Relaxed surfaces of SrBa3Te4 (Pm-3m)

Miller indices refer to the conventional cell with roughly a = 6.9 Å. A slab's termination, or an adsorbate's site, needn't be the most stable one. Unless it was free, the lattice is the bulk crystal's, which may come from another functional.

A (100) slab (6 Ba, 2 Sr and 8 Te atoms), relaxed in r2SCAN+rVV10 with the first 8 atoms held:
16
Lattice="6.8314 0 0 0 6.8314 0 0 0 26.0471" pbc="T T F"
Te 0 0 11.316
Ba 3.416 0 11.316
Ba 0 3.416 11.316
Te 3.416 3.416 11.316
Sr 0 0 14.731
Te 3.416 0 14.731
Te 0 3.416 14.731
Ba 3.416 3.416 14.731
Te 3.416 0 7.807
Te 0 3.416 7.807
Ba 3.416 3.416 7.829
Sr 0 0 8.027
Te 0 0 18.074
Ba 3.416 0 18.156
Ba 0 3.416 18.156
Te 3.416 3.416 18.313

A (110) slab (9 Ba, 3 Sr and 12 Te atoms), relaxed in r2SCAN+rVV10:
24
Lattice="6.8314 0 0 0 9.661 0 0 0 30.2916" pbc="T T F"
Te 0 7.037 7.834
Ba 3.416 7.131 7.869
Ba 0 9.589 10.132
Te 3.416 9.646 10.09
Te 3.416 4.821 10.229
Sr 0 5.038 10.416
Te 0 2.43 12.601
Ba 3.416 2.394 12.589
Ba 3.416 7.28 12.678
Te 0 7.367 12.757
Sr 0 0.102 15.146
Te 3.416 0.052 15.146
Ba 0 4.825 15.146
Te 3.416 4.807 15.146
Te 0 7.367 17.535
Ba 3.416 7.28 17.613
Te 0 2.43 17.69
Ba 3.416 2.394 17.703
Sr 0 5.038 19.876
Te 3.416 4.821 20.063
Ba 0 9.589 20.159
Te 3.416 9.646 20.202
Ba 3.416 7.131 22.422
Te 0 7.037 22.458

A (310) slab (15 Ba, 5 Sr and 20 Te atoms), relaxed in r2SCAN+rVV10 with the first 20 atoms held:
40
Lattice="6.8314 0 0 0 21.6027 0 0 0 28.7616" pbc="T T F"
Sr 0 8.641 12.221
Te 3.416 8.641 12.221
Ba 0 19.442 12.221
Te 3.416 19.442 12.221
Te 0 5.401 13.301
Ba 3.416 5.401 13.301
Te 0 16.202 13.301
Ba 3.416 16.202 13.301
Sr 0 2.16 14.381
Te 3.416 2.16 14.381
Ba 0 12.962 14.381
Te 3.416 12.962 14.381
Te 0 9.721 15.461
Ba 3.416 9.721 15.461
Te 0 20.523 15.461
Ba 3.416 20.523 15.461
Ba 0 6.481 16.541
Te 3.416 6.481 16.541
Sr 0 17.282 16.541
Te 3.416 17.282 16.541
Te 3.416 21.557 7.828
Sr 0 21.37 8.195
Te 0 18.207 8.917
Ba 3.416 18.308 8.901
Te 3.416 15.068 9.987
Sr 0 15.095 10.201
Ba 3.416 1.038 11.043
Te 0 11.821 11.014
Te 0 1.154 11.12
Ba 3.416 11.851 11.08
Te 0 3.208 17.592
Ba 3.416 3.226 17.633
Te 0 14.122 17.643
Ba 3.416 14.113 17.715
Ba 0 21.588 18.717
Te 3.416 0.01 18.851
Te 0 18.32 19.763
Ba 3.416 18.312 19.833
Ba 0 15.144 20.83
Te 3.416 15.058 21.009

A (210) slab (12 Ba, 4 Sr and 16 Te atoms), relaxed in r2SCAN+rVV10 with the first 16 atoms held:
32
Lattice="6.8314 0 0 0 15.2754 0 0 0 26.4928" pbc="T T F"
Te 0 1.528 10.955
Ba 3.416 1.528 10.955
Sr 0 9.165 10.955
Te 3.416 9.165 10.955
Te 0 6.11 12.483
Ba 3.416 6.11 12.483
Ba 0 13.748 12.483
Te 3.416 13.748 12.483
Sr 0 3.055 14.01
Te 3.416 3.055 14.01
Te 0 10.693 14.01
Ba 3.416 10.693 14.01
Te 0 0 15.538
Ba 3.416 0 15.538
Ba 0 7.638 15.538
Te 3.416 7.638 15.538
Te 3.416 15.262 7.824
Ba 3.416 7.589 7.941
Te 0 7.758 7.931
Sr 0 15.079 8.173
Te 3.416 4.589 9.334
Ba 0 4.691 9.389
Te 0 12.142 9.398
Ba 3.416 12.28 9.395
Sr 0 12.12 16.919
Te 0 4.511 17
Ba 3.416 4.481 17.081
Te 3.416 12.267 17.113
Ba 0 1.575 18.568
Te 0 9.346 18.612
Ba 3.416 9.326 18.551
Te 3.416 1.532 18.723

A (100) slab (9 Ba, 3 Sr and 12 Te atoms), relaxed in r2SCAN+rVV10 with the first 8 atoms held:
24
Lattice="6.8314 0 0 0 6.8314 0 0 0 32.8785" pbc="T T F"
Sr 0 0 14.731
Te 3.416 0 14.731
Te 0 3.416 14.731
Ba 3.416 3.416 14.731
Te 0 0 18.147
Ba 3.416 0 18.147
Ba 0 3.416 18.147
Te 3.416 3.416 18.147
Te 3.416 0 7.733
Te 0 3.416 7.733
Ba 3.416 3.416 7.738
Sr 0 0 7.998
Ba 3.416 0 11.23
Ba 0 3.416 11.23
Te 3.416 3.416 11.209
Te 0 0 11.327
Sr 0 0 21.598
Te 3.416 0 21.626
Te 0 3.416 21.626
Ba 3.416 3.416 21.679
Te 0 0 24.948
Ba 3.416 0 25.054
Ba 0 3.416 25.054
Te 3.416 3.416 25.244
